Relaxed structures from a DFT study of these cases:
- solid Ir(C15H23Si2)(cod) (C15H23Si2 has SMILES C[Si](C)(C)c1cc([Si](C)(C)C)[c-]2ccccc12); molecular crystal, 4 formula units per primitive cell, hypothetical packing copied from the Co analogue
- gaseous Ir(C15H23Si2)(cod) (C15H23Si2 has SMILES C[Si](C)(C)c1cc([Si](C)(C)C)[c-]2ccccc12); 4 formula units per primitive cell, hypothetical packing copied from the Co analogue

They can include metastable forms, forms that only their symmetry keeps from distorting, and reference structures, such as a clean host or a free molecule. Many lattices were held, and may come from another functional.

The crystal (IrSi2C23H35), relaxed in rev-vdW-DF2 with the lattice free:
{"group": "P2_1/c", "cell": {"a": 8.429, "b": 13.383, "c": 21.387, "beta": 113.12}, "sites": [["C", "4e", 0.0879, 0.1453, 0.4338], ["C", "4e", 0.0956, 0.649, 0.9075], ["C", "4e", 0.1435, 0.5236, 0.266], ["C", "4e", 0.1499, 0.5879, 0.317], ["C", "4e", 0.1745, 0.0808, 0.7806], ["C", "4e", 0.1751, 0.6492, 0.5746], ["C", "4e", 0.1759, 0.1653, 0.738], ["C", "4e", 0.1847, 0.5526, 0.3842], ["C", "4e", 0.2077, 0.1169, 0.8494], ["C", "4e", 0.2124, 0.0471, 0.9005], ["C", "4e", 0.2147, 0.2079, 0.1282], ["C", "4e", 0.2165, 0.2494, 0.283], ["C", "4e", 0.2373, 0.2233, 0.8514], ["C", "4e", 0.2456, 0.545, 0.5704], ["C", "4e", 0.2613, 0.5701, 0.7181], ["C", "4e", 0.2692, 0.066, 0.6259], ["C", "4e", 0.2698, 0.684, 0.729], ["C", "4e", 0.3207, 0.7189, 0.6181], ["C", "4e", 0.3624, 0.7359, 0.6898], ["C", "4e", 0.3885, 0.0726, 0.4006], ["C", "4e", 0.403, 0.5207, 0.6339], ["C", "4e", 0.4133, 0.5328, 0.7024], ["C", "4e", 0.4469, 0.2426, 0.5054], ["H", "4e", 0.0228, 0.6426, 0.1157], ["H", "4e", 0.0531, 0.1968, 0.4665], ["H", "4e", 0.0741, 0.6455, 0.5952], ["H", "4e", 0.1037, 0.0701, 0.4566], ["H", "4e", 0.1121, 0.6807, 0.5229], ["H", "4e", 0.1148, 0.5515, 0.2146], ["H", "4e", 0.1219, 0.6472, 0.9623], ["H", "4e", 0.1269, 0.6676, 0.3061], ["H", "4e", 0.1386, 0.7157, 0.7154], ["H", "4e", 0.1387, 0.5482, 0.6769], ["H", "4e", 0.1426, 0.5782, 0.8947], ["H", "4e", 0.1444, 0.0132, 0.0594], ["H", "4e", 0.1494, 0.1458, 0.1424], ["H", "4e", 0.1737, 0.7095, 0.899], ["H", "4e", 0.1875, 0.1999, 0.0736], ["H", "4e", 0.188, 0.6064, 0.4232], ["H", "4e", 0.2288, 0.1731, 0.2673], ["H", "4e", 0.2371, 0.0732, 0.9519], ["H", "4e", 0.2372, 0.0633, 0.5707], ["H", "4e", 0.2447, 0.5089, 0.1415], ["H", "4e", 0.2624, 0.5325, 0.7641], ["H", "4e", 0.2883, 0.5439, 0.5278], ["H", "4e", 0.2936, 0.036, 0.3551], ["H", "4e", 0.342, 0.7006, 0.7836], ["H", "4e", 0.3425, 0.7177, 0.09], ["H", "4e", 0.3549, 0.1984, 0.1566], ["H", "4e", 0.3907, 0.1937, 0.0222], ["H", "4e", 0.4083, 0.0812, 0.6519], ["H", "4e", 0.4108, 0.6891, 0.2093], ["H", "4e", 0.427, 0.0172, 0.4421], ["H", "4e", 0.4365, 0.7304, 0.5008], ["H", "4e", 0.4865, 0.1868, 0.5467], ["H", "4e", 0.4865, 0.0373, 0.1264], ["H", "4e", 0.4971, 0.5901, 0.1101], ["H", "4e", 0.4987, 0.5186, 0.2596], ["Ir", "4e", 0.444, 0.1468, 0.8215], ["Si", "4e", 0.1412, 0.167, 0.6461], ["Si", "4e", 0.2913, 0.186, 0.4238]]}

A free molecule (23 C, 35 H, 1 Ir and 2 Si atoms), relaxed in rev-vdW-DF2:
61
pbc="F F F"
H -1.786 -2.876 -3.57
H -1.309 -4.452 -1.71
H -0.809 -0.608 -3.607
H 0.156 -3.805 0.172
H -2.559 -1.612 2.458
H -3.979 -0.607 2.143
H -3.654 2.363 -0.599
H -3.851 1.689 1.013
H -2.851 1.377 2.875
H -2.009 0.18 3.849
H -1.63 3.416 -0.113
H -2.322 3.457 1.512
H -0.576 3.36 -3.724
H -1.337 2.555 -2.323
H -1.088 1.665 -3.841
H 3.181 1.263 -3.719
H 2.235 2.407 -4.706
H 1.764 0.692 -4.628
H 1.17 3.551 -0.677
H 1.924 4.198 -2.154
H 2.807 3.027 -1.151
H 2.767 -4.046 1.005
H 3.703 -3.654 2.468
H 4.094 -2.867 0.917
H 3.82 -0.073 2.236
H 3.387 -0.81 3.795
H 2.313 0.402 3.059
H -0.003 -1.695 3.341
H 1.099 -2.959 3.956
H 0.089 -3.269 2.524
H -2.578 -1.616 0.072
H -2.747 0.322 -1.352
H 0.012 0.741 2.791
H 0.165 2.544 1.206
H 2.28 0.917 0.278
C -1.138 -2.549 -2.754
C -0.865 -3.455 -1.684
C -0.6 -1.286 -2.777
C -0.052 -3.099 -0.635
C -2.877 -0.646 2.033
C -3.108 1.861 0.216
C -2.195 0.493 2.808
C -1.97 2.771 0.715
C -0.643 2.412 -3.165
C 2.161 1.533 -4.038
C 1.809 3.292 -1.536
C 3.267 -3.228 1.549
C 2.977 -0.449 2.838
C 0.685 -2.501 3.042
C -2.474 -0.64 0.569
C -2.566 0.522 -0.287
C -0.868 0.888 2.153
C -0.772 1.969 1.192
C 1.634 0.177 -0.196
C 0.251 -0.866 -1.707
C 0.532 -1.798 -0.613
C 0.965 0.376 -1.469
C 1.384 -1.144 0.348
Si 1.061 1.896 -2.551
Si 2.065 -1.834 1.949
Ir -0.54 0.128 0.203

A free molecule (23 C, 35 H, 1 Ir and 2 Si atoms), relaxed in rev-vdW-DF2:
61
pbc="F F F"
H -2.125 1.086 -4.347
H -3.977 1.076 -2.692
H 0.064 0.063 -3.821
H -3.699 0.05 -0.465
H -1.465 2.141 2.867
H -0.933 3.761 2.405
H 1.187 4.246 -0.957
H 0.921 4.219 0.781
H 1.369 3.16 2.581
H 0.689 2.017 3.731
H 2.797 2.562 -0.924
H 3.1 3.222 0.687
H 3.974 -0.327 -3.33
H 3.336 0.686 -2.01
H 2.387 0.46 -3.492
H 1.498 -3.761 -2.949
H 2.899 -3.142 -3.86
H 1.277 -2.462 -4.141
H 3.564 -1.596 0.127
H 4.38 -2.541 -1.14
H 2.981 -3.228 -0.287
H -3.564 -3.419 0.882
H -3.436 -3.688 2.638
H -2.095 -4.154 1.562
H -0.04 -2.373 3.181
H -1.388 -2.052 4.292
H -0.491 -0.694 3.562
H -3.12 0.596 2.229
H -3.855 -0.598 3.327
H -4.336 -0.558 1.621
H -2.086 2.186 0.552
H -0.636 2.778 -1.289
H 1.483 0.239 2.422
H 2.792 0.589 0.438
H 0.837 -2.15 0.797
C -1.96 0.626 -3.371
C -3.023 0.62 -2.42
C -0.74 0.06 -3.081
C -2.873 0.052 -1.178
C -0.742 2.683 2.234
C 1.072 3.568 -0.097
C 0.686 2.297 2.666
C 2.337 2.71 0.067
C 3.059 -0.047 -2.782
C 1.957 -2.851 -3.366
C 3.397 -2.297 -0.706
C -2.871 -3.392 1.739
C -0.892 -1.702 3.373
C -3.479 -0.442 2.302
C -1.02 2.303 0.79
C -0.157 2.684 -0.305
C 1.231 1.132 1.837
C 2.013 1.338 0.635
C 0.197 -1.6 0.105
C -0.536 -0.545 -1.809
C -1.621 -0.546 -0.827
C 0.616 -1.176 -1.217
C -1.177 -1.24 0.377
Si 2.263 -1.57 -2.02
Si -2.108 -1.68 1.937
Ir 0.084 0.622 0.143
